Relaxed structures: Fm-3m Al(111) on P6322 BaAl2O4(0001)

13 cells of Al(111) on 4 of BaAl2O4(0001), with [13-4] along [11-20]; the film is strained by +2.2% and +2.2% in the plane and −1.6% along its normal. The learned potential PET-MAD placed the film on the substrate, for up to three pairs of terminations. DFT then relaxed up to 6 Å on each side of the interface, with the rest of the substrate held and the rest of the film rigid, and the same atoms of each slab alone.

The interface (Al118Ba20O80), relaxed in r2SCAN+rVV10:
218
Lattice="10.3668 0 0 -5.1834 8.9779 0 0 0 48" pbc="T T F"
Al 2.585 1.495 6.799
Al 7.768 1.495 6.799
Al -0.007 5.984 6.799
Al 5.177 5.984 6.799
O 3.333 0.004 7.017
O 8.517 0.004 7.017
O 0.919 1.592 7.009
O 6.102 1.592 7.009
O 3.5 2.888 7.029
O 8.683 2.888 7.029
O 0.742 4.493 7.017
O 5.925 4.493 7.017
O -1.673 6.081 7.009
O 3.511 6.081 7.009
O 0.908 7.376 7.029
O 6.091 7.376 7.029
Al -0.005 2.991 7.449
Al 5.178 2.991 7.449
Al -2.597 7.48 7.449
Al 2.587 7.48 7.449
Ba 5.179 -0.001 9.183
Ba 10.362 -0.001 9.183
O 0.004 2.99 9.199
O 5.188 2.99 9.199
Ba 2.587 4.488 9.183
Ba 7.771 4.488 9.183
O -2.587 7.479 9.199
O 2.596 7.479 9.199
Al 0 2.993 10.938
Al 5.183 2.993 10.938
Al -2.592 7.482 10.938
Al 2.592 7.482 10.938
O 1.823 0 11.415
O 7.006 0 11.415
O -0.911 1.579 11.415
O 4.272 1.579 11.415
O 1.68 2.91 11.415
O 6.864 2.91 11.415
O -0.769 4.489 11.415
O 4.415 4.489 11.415
O -3.503 6.068 11.415
O 1.68 6.068 11.415
O -0.911 7.399 11.415
O 4.272 7.399 11.415
Al 2.592 1.496 11.893
Al 7.775 1.496 11.893
Al 0 5.985 11.893
Al 5.183 5.985 11.893
Ba 0 0 13.632
Ba 5.183 0 13.632
O 2.592 1.496 13.632
O 7.775 1.496 13.632
Ba -2.592 4.489 13.632
Ba 2.592 4.489 13.632
O 0 5.985 13.632
O 5.183 5.985 13.632
Al 2.592 1.496 15.371
Al 7.775 1.496 15.371
Al 0 5.985 15.371
Al 5.183 5.985 15.371
O 3.361 0 15.848
O 8.544 0 15.848
O 0.911 1.579 15.848
O 6.095 1.579 15.848
O -1.68 2.91 15.848
O 3.503 2.91 15.848
O 0.769 4.489 15.848
O 5.952 4.489 15.848
O -1.68 6.068 15.848
O 3.503 6.068 15.848
O -4.272 7.399 15.848
O 0.911 7.399 15.848
Al 0 2.993 16.326
Al 5.183 2.993 16.326
Al -2.592 7.482 16.326
Al 2.592 7.482 16.326
Ba 0 0 18.065
Ba 5.183 0 18.065
O 0 2.993 18.065
O 5.183 2.993 18.065
Ba -2.592 4.489 18.065
Ba 2.592 4.489 18.065
O -2.592 7.482 18.065
O 2.592 7.482 18.065
Al 0 2.993 19.804
Al 5.183 2.993 19.804
Al -2.592 7.482 19.804
Al 2.592 7.482 19.804
O 1.823 0 20.282
O 7.006 0 20.282
O -0.911 1.579 20.282
O 4.272 1.579 20.282
O 1.68 2.91 20.282
O 6.864 2.91 20.282
O -0.769 4.489 20.282
O 4.415 4.489 20.282
O -3.503 6.068 20.282
O 1.68 6.068 20.282
O -0.911 7.399 20.282
O 4.272 7.399 20.282
Al 2.592 1.496 20.759
Al 7.775 1.496 20.759
Al 0 5.985 20.759
Al 5.183 5.985 20.759
Ba 5.183 0.014 22.482
O 2.657 1.487 22.5
O 7.722 1.506 22.498
Ba -2.593 4.493 22.484
Ba 2.597 4.49 22.509
O -0.02 5.946 22.499
O 5.19 6.008 22.499
Ba -5.181 8.974 22.488
Al 2.603 1.496 24.242
Al 7.769 1.516 24.239
Al 0.001 5.99 24.238
Al 5.19 5.99 24.24
O 0.901 1.594 24.619
O 0.922 7.421 24.64
O 8.538 0.002 24.671
O -1.649 2.925 24.663
O 5.943 4.483 24.695
O 3.507 6.084 24.704
O -4.243 7.379 24.747
O 3.331 0 24.776
O 6.108 1.631 24.786
O 3.498 2.906 24.762
O 0.774 4.508 24.759
O -1.665 6.093 24.752
Al 0.018 2.988 25.197
Al 2.583 7.492 25.181
Al 5.166 3.028 25.282
Al -2.582 7.475 25.304
Ba -5.176 8.977 26.737
Ba 5.193 0.019 26.79
Ba 7.785 4.461 26.77
O 0.038 2.88 26.94
Ba 2.574 4.533 26.891
O 2.538 7.479 26.924
O 5.146 3.132 27.039
O -2.583 7.455 27.07
Al -0.296 2.771 28.703
Al 2.635 7.864 28.669
Al 5.47 2.827 28.802
Al -2.582 7.448 28.889
Al 7.787 1.469 29.324
Al 3.654 1.054 29.877
Al -0.714 5.229 29.858
Al 5.014 6.912 29.86
Al 0.864 0.505 29.982
Al 6.84 4.88 29.972
Al 0.209 7.772 29.979
Al 1.875 3.198 30.085
Al 2.325 5.786 30.149
Al 7.9 1.358 32.021
Al 5.921 3.376 32.119
Al -1.723 4.105 32.146
Al 5.162 0.616 32.156
Al 0.308 2.07 32.184
Al 3.998 5.458 32.197
Al 6.68 6.285 32.219
Al -0.918 6.835 32.236
Al 1.952 7.561 32.208
Al 4.694 8.309 32.175
Al -2.79 8.94 32.207
Al 3.234 2.701 32.257
Al 1.048 4.776 32.252
Al 6.719 0.199 34.456
Al 9.51 0.889 34.456
Al 1.934 1.58 34.456
Al 4.725 2.271 34.456
Al 7.516 2.961 34.456
Al -0.059 3.652 34.456
Al 2.732 4.342 34.456
Al 5.523 5.033 34.456
Al -2.053 5.723 34.456
Al 0.738 6.414 34.456
Al 3.529 7.105 34.456
Al -4.047 7.795 34.456
Al -1.256 8.486 34.456
Al 0.738 0.429 36.716
Al 3.529 1.119 36.716
Al 6.32 1.81 36.716
Al -1.256 2.501 36.716
Al 1.536 3.191 36.716
Al 4.327 3.882 36.716
Al 7.118 4.572 36.716
Al -0.458 5.263 36.716
Al 2.333 5.954 36.716
Al 5.124 6.644 36.716
Al -2.452 7.335 36.716
Al 0.339 8.026 36.716
Al 3.13 8.716 36.716
Al 5.127 0.656 38.972
Al 7.918 1.346 38.972
Al 0.342 2.037 38.972
Al 3.133 2.728 38.972
Al 5.924 3.418 38.972
Al -1.652 4.109 38.972
Al 1.139 4.799 38.972
Al 3.931 5.49 38.972
Al 6.722 6.181 38.972
Al -0.854 6.871 38.972
Al 1.937 7.562 38.972
Al 4.728 8.252 38.972
Al -2.848 8.943 38.972
Al 6.719 0.189 41.26
Al 9.51 0.88 41.26
Al 1.934 1.571 41.26
Al 4.725 2.261 41.26
Al 7.516 2.952 41.26
Al -0.059 3.643 41.26
Al 2.732 4.333 41.26
Al 5.523 5.024 41.26
Al -2.053 5.714 41.26
Al 0.738 6.405 41.26
Al 3.529 7.096 41.26
Al -4.046 7.786 41.26
Al -1.256 8.477 41.26

The strained slab of Fm-3m Al(111) alone (Al78), relaxed in r2SCAN+rVV10:
78
Lattice="10.3668 0 0 -5.1834 8.9779 0 0 0 25.6" pbc="T T F"
Al 0.736 0.427 7.12
Al 3.527 1.118 7.12
Al 6.319 1.809 7.12
Al -1.257 2.499 7.12
Al 1.534 3.19 7.12
Al 4.325 3.881 7.12
Al 7.116 4.571 7.12
Al -0.46 5.262 7.12
Al 2.331 5.952 7.12
Al 5.122 6.643 7.12
Al -2.453 7.333 7.12
Al 0.338 8.024 7.12
Al 3.129 8.715 7.12
Al 5.124 0.652 9.426
Al 7.915 1.343 9.426
Al 0.339 2.033 9.426
Al 3.13 2.724 9.426
Al 5.922 3.415 9.426
Al -1.654 4.105 9.426
Al 1.137 4.796 9.426
Al 3.928 5.486 9.426
Al 6.719 6.177 9.426
Al -0.857 6.868 9.426
Al 1.934 7.558 9.426
Al 4.725 8.249 9.426
Al -2.85 8.94 9.426
Al 6.72 0.2 11.67
Al 9.511 0.89 11.67
Al 1.935 1.581 11.67
Al 4.726 2.272 11.67
Al 7.517 2.962 11.67
Al -0.059 3.653 11.67
Al 2.732 4.343 11.67
Al 5.523 5.034 11.67
Al -2.052 5.725 11.67
Al 0.739 6.415 11.67
Al 3.53 7.106 11.67
Al -4.046 7.797 11.67
Al -1.255 8.487 11.67
Al 0.739 0.43 13.93
Al 3.53 1.121 13.93
Al 6.321 1.811 13.93
Al -1.255 2.502 13.93
Al 1.536 3.192 13.93
Al 4.327 3.883 13.93
Al 7.118 4.574 13.93
Al -0.457 5.264 13.93
Al 2.334 5.955 13.93
Al 5.125 6.646 13.93
Al -2.451 7.336 13.93
Al 0.34 8.027 13.93
Al 3.131 8.717 13.93
Al 5.128 0.657 16.187
Al 7.919 1.348 16.187
Al 0.343 2.038 16.187
Al 3.134 2.729 16.187
Al 5.925 3.42 16.187
Al -1.651 4.11 16.187
Al 1.14 4.801 16.187
Al 3.931 5.491 16.187
Al 6.722 6.182 16.187
Al -0.853 6.872 16.187
Al 1.938 7.563 16.187
Al 4.729 8.254 16.187
Al -2.847 8.944 16.187
Al 6.72 0.191 18.475
Al 9.511 0.881 18.475
Al 1.935 1.572 18.475
Al 4.726 2.263 18.475
Al 7.517 2.953 18.475
Al -0.058 3.644 18.475
Al 2.733 4.334 18.475
Al 5.524 5.025 18.475
Al -2.052 5.716 18.475
Al 0.739 6.406 18.475
Al 3.53 7.097 18.475
Al -4.046 7.787 18.475
Al -1.255 8.478 18.475

The interface (Al118Ba20O80), relaxed in r2SCAN+rVV10:
218
Lattice="10.3668 0 0 -5.1834 8.9779 0 0 0 48" pbc="T T F"
O 2.599 1.495 6.982
O 7.783 1.495 6.982
O 0.008 5.984 6.982
O 5.191 5.984 6.982
Ba 5.179 -0.001 7.241
Ba 10.362 -0.001 7.241
Ba 2.587 4.488 7.241
Ba 7.77 4.488 7.241
Al 2.592 1.497 8.712
Al 7.775 1.497 8.712
Al 0 5.986 8.712
Al 5.183 5.986 8.712
O 3.359 0.008 9.297
O 8.542 0.008 9.297
O 0.914 1.577 9.288
O 6.098 1.577 9.288
O 3.496 2.909 9.294
O 8.68 2.909 9.294
O 0.767 4.497 9.297
O 5.95 4.497 9.297
O -1.678 6.066 9.288
O 3.506 6.066 9.288
O 0.904 7.398 9.294
O 6.088 7.398 9.294
Al -0.001 2.993 9.771
Al 5.182 2.993 9.771
Al -2.593 7.482 9.771
Al 2.591 7.482 9.771
Ba -0.001 0.001 11.511
Ba 5.183 0.001 11.511
O 0 2.989 11.512
O 5.184 2.989 11.512
Ba -2.593 4.49 11.511
Ba 2.591 4.49 11.511
O -2.591 7.478 11.512
O 2.592 7.478 11.512
Al 0 2.993 13.253
Al 5.183 2.993 13.253
Al -2.592 7.482 13.253
Al 2.592 7.482 13.253
O 1.823 0 13.73
O 7.006 0 13.73
O -0.911 1.579 13.73
O 4.272 1.579 13.73
O 1.68 2.91 13.73
O 6.864 2.91 13.73
O -0.769 4.489 13.73
O 4.415 4.489 13.73
O -3.503 6.068 13.73
O 1.68 6.068 13.73
O -0.911 7.399 13.73
O 4.272 7.399 13.73
Al 2.592 1.496 14.208
Al 7.775 1.496 14.208
Al 0 5.985 14.208
Al 5.183 5.985 14.208
Ba 0 0 15.947
Ba 5.183 0 15.947
O 2.592 1.496 15.947
O 7.775 1.496 15.947
Ba -2.592 4.489 15.947
Ba 2.592 4.489 15.947
O 0 5.985 15.947
O 5.183 5.985 15.947
Al 2.592 1.496 17.686
Al 7.775 1.496 17.686
Al 0 5.985 17.686
Al 5.183 5.985 17.686
O 3.361 0 18.163
O 8.544 0 18.163
O 0.911 1.579 18.163
O 6.095 1.579 18.163
O -1.68 2.91 18.163
O 3.503 2.91 18.163
O 0.769 4.489 18.163
O 5.952 4.489 18.163
O -1.68 6.068 18.163
O 3.503 6.068 18.163
O -4.272 7.399 18.163
O 0.911 7.399 18.163
Al 0 2.993 18.641
Al 5.183 2.993 18.641
Al -2.592 7.482 18.641
Al 2.592 7.482 18.641
Ba 0 0 20.38
Ba 5.183 0 20.38
O 0 2.993 20.38
O 5.183 2.993 20.38
Ba -2.592 4.489 20.38
Ba 2.592 4.489 20.38
O -2.592 7.482 20.38
O 2.592 7.482 20.38
Al 0 2.993 22.119
Al 5.183 2.993 22.119
Al -2.592 7.482 22.119
Al 2.592 7.482 22.119
O 1.823 0 22.597
O 7.006 0 22.597
O -0.911 1.579 22.597
O 4.272 1.579 22.597
O 1.68 2.91 22.597
O 6.864 2.91 22.597
O -0.769 4.489 22.597
O 4.415 4.489 22.597
O -3.503 6.068 22.597
O 1.68 6.068 22.597
O -0.911 7.399 22.597
O 4.272 7.399 22.597
Al 2.582 1.49 23.106
Al 7.754 1.508 23.083
Al 0.027 5.971 23.129
Al 5.175 5.985 23.079
Ba 2.7 4.49 24.716
Ba 7.775 4.472 24.721
Ba -5.062 8.885 24.706
Ba 5.239 0.049 24.783
O 7.347 1.706 24.78
O 5.031 5.971 24.815
O 2.429 1.384 24.87
O 0.335 5.823 24.884
O 3.066 8.548 26.133
O -0.804 2.163 26.206
O 4.427 2.545 26.175
O -1.74 6.708 26.233
Al 8.053 1.295 26.303
Al 2.958 1.693 26.505
Al -0.156 6.098 26.547
Al 5.237 5.978 26.558
O 6.226 4.567 26.847
O -4.329 7.506 26.866
O 3.518 5.859 27.202
O 3.333 0.23 27.405
Al 5.604 3.035 27.361
O 0.899 7.264 27.392
Al 2.687 7.445 27.391
Al -2.677 7.586 27.407
O 6.839 1.718 27.518
O 1.808 2.612 27.465
Al 0.051 2.886 27.505
O -0.081 4.657 27.561
Al 3.139 5.389 29.194
Al 3.836 0.453 29.27
Al 0.741 7.516 29.346
Al 6.779 1.314 29.357
Al 2.048 2.671 29.414
Al 0.039 4.801 29.486
Al -0.807 1.994 29.814
Al 4.728 3.237 29.805
Al 7.597 4.07 29.848
Al -1.98 6.739 29.811
Al 3.571 8.232 29.753
Al 5.651 6.131 29.895
Al -4.052 8.892 29.868
Al 5.587 0.101 31.852
Al 1.615 4.239 31.856
Al 2.383 6.989 31.895
Al 8.324 0.807 32.002
Al 0.799 1.54 32.019
Al 3.565 2.135 31.953
Al 6.374 2.813 31.983
Al -1.16 3.593 32.011
Al 4.346 4.938 31.988
Al -0.331 6.323 31.963
Al -2.344 8.398 31.983
Al -3.183 5.62 32.076
Al 5.178 7.725 32.058
Al 9.973 0.347 34.24
Al 2.397 1.038 34.24
Al 5.188 1.728 34.24
Al 7.979 2.419 34.24
Al 0.403 3.109 34.24
Al 3.194 3.8 34.24
Al 5.985 4.491 34.24
Al -1.591 5.181 34.24
Al 1.201 5.872 34.24
Al 3.992 6.562 34.24
Al -3.584 7.253 34.24
Al -0.793 7.944 34.24
Al 1.998 8.634 34.24
Al 3.992 0.577 36.501
Al 6.783 1.268 36.501
Al -0.793 1.958 36.501
Al 1.998 2.649 36.501
Al 4.789 3.34 36.501
Al 7.58 4.03 36.501
Al 0.004 4.721 36.501
Al 2.796 5.411 36.501
Al 5.587 6.102 36.501
Al -1.989 6.793 36.501
Al 0.802 7.483 36.501
Al 3.593 8.174 36.501
Al -3.983 8.864 36.501
Al 5.589 0.114 38.757
Al 8.38 0.804 38.757
Al 0.805 1.495 38.757
Al 3.596 2.185 38.757
Al 6.387 2.876 38.757
Al -1.189 3.567 38.757
Al 1.602 4.257 38.757
Al 4.393 4.948 38.757
Al -3.183 5.638 38.757
Al -0.392 6.329 38.757
Al 2.4 7.02 38.757
Al 5.191 7.71 38.757
Al -2.385 8.401 38.757
Al 9.973 0.338 41.045
Al 2.397 1.028 41.045
Al 5.188 1.719 41.045
Al 7.979 2.41 41.045
Al 0.403 3.1 41.045
Al 3.194 3.791 41.045
Al 5.985 4.481 41.045
Al -1.59 5.172 41.045
Al 1.201 5.863 41.045
Al 3.992 6.553 41.045
Al -3.584 7.244 41.045
Al -0.793 7.934 41.045
Al 1.998 8.625 41.045
